Computed properties of HfPdAgSi2 (I-4m2)

This crystal was built from HfPdCuSi2 (I-4m2; itself a constructed crystal) by replacing Cu by Ag.

Method
The geometry is from r2SCAN (our DFT code, 500 eV cutoff) under symmetry constraints. Values from the hybrid HSE06 (our DFT code) follow a separate relaxation.

Computing times, on virtual CPUs of a shared AMD EPYC server
Method | k-points | One run
r2SCAN (our DFT code) | 10×10×10 | 69 s on 1 CPU
LAK (VASP) | 10×10×10 | not given
r2SCAN-L (VASP) | 10×10×10 | not given
HSE06 (our DFT code) | 8×8×8 | 61 s on 4 CPUs
One run is the wall time to compute the 5-atom cell from scratch, at fixed geometry with those k-points, plus any analysis of its bands, orbitals and charges, which differs between methods.

The plasma energy is the unscreened one, from the bands' slopes on the Fermi surface, which was sampled on a fine grid of its own, and not on the k-mesh. It is not the plasmon's energy, which is shifted by transitions between bands. Among metals that have been measured, Drude fits to optical data mostly come within 10% of such values for simple and noble metals. They are up to about 40% lower for transition metals and their compounds, and lower still for strongly correlated ones. The mean over directions is a root mean square. Spin-orbit coupling can matter with Hf: in tests on metals with 5d elements, it lowered the plasma energy by 5% typically and 17% at most. The resistivity is only the part that phonons cause in a perfect, ordered crystal, by the Boltzmann equation with harmonic phonons and no thermal expansion. In tests, half of 74 compounds measured 1.1 to 2 times r2SCAN's value, or 1.2 to 2.1 times PBEsol's, in part from their defects. A quarter measured more, carbides often several times as much, and a few about a third less than was computed. Spin-orbit coupling is left out, and can matter with Hf: in tests with Ta, W, Re, Ir and Pt, leaving it out put the resistivity 4 to 36% low. The mean over directions is the inverse of the mean conductivity, and is near a polycrystal's value. HSE06 tends to make a metal's bands too wide and its moments too large, so a GGA is often nearer to measurement.

Properties
Method | Formation energy (eV/atom) | Volume per atom (Å³) | Resistivity from phonons at 300 K (mean over directions), in μΩ cm | Drude plasma energy (mean over directions), in eV
r2SCAN | −0.393 | 16.10 | 28.5 | 4.39
HSE06 | −0.461 | 16.11 | n/a | n/a

It has no band gap in r2SCAN. It has none in HSE06 either. LAK in the program VASP disagrees on the formation energy, giving −0.237 eV/atom.

Stability
At 0 K, r2SCAN finds no imaginary vibration in a supercell of 320 atoms.

Structure
The crystal is tetragonal (I-4m2). Its primitive cell in JSON:
{"lattice_angstrom": [[0.0, -3.8763, 0.0], [-3.8763, 0.0, 0.0], [1.9381, -1.9381, -5.3568]], "species": ["Si", "Si", "Ag", "Pd", "Hf"], "fractional": [[0.395, 0.605, 0.21], [0.605, 0.395, 0.79], [0.75, 0.75, 0.5], [0.25, 0.25, 0.5], [0.0, 0.0, 0.0]]}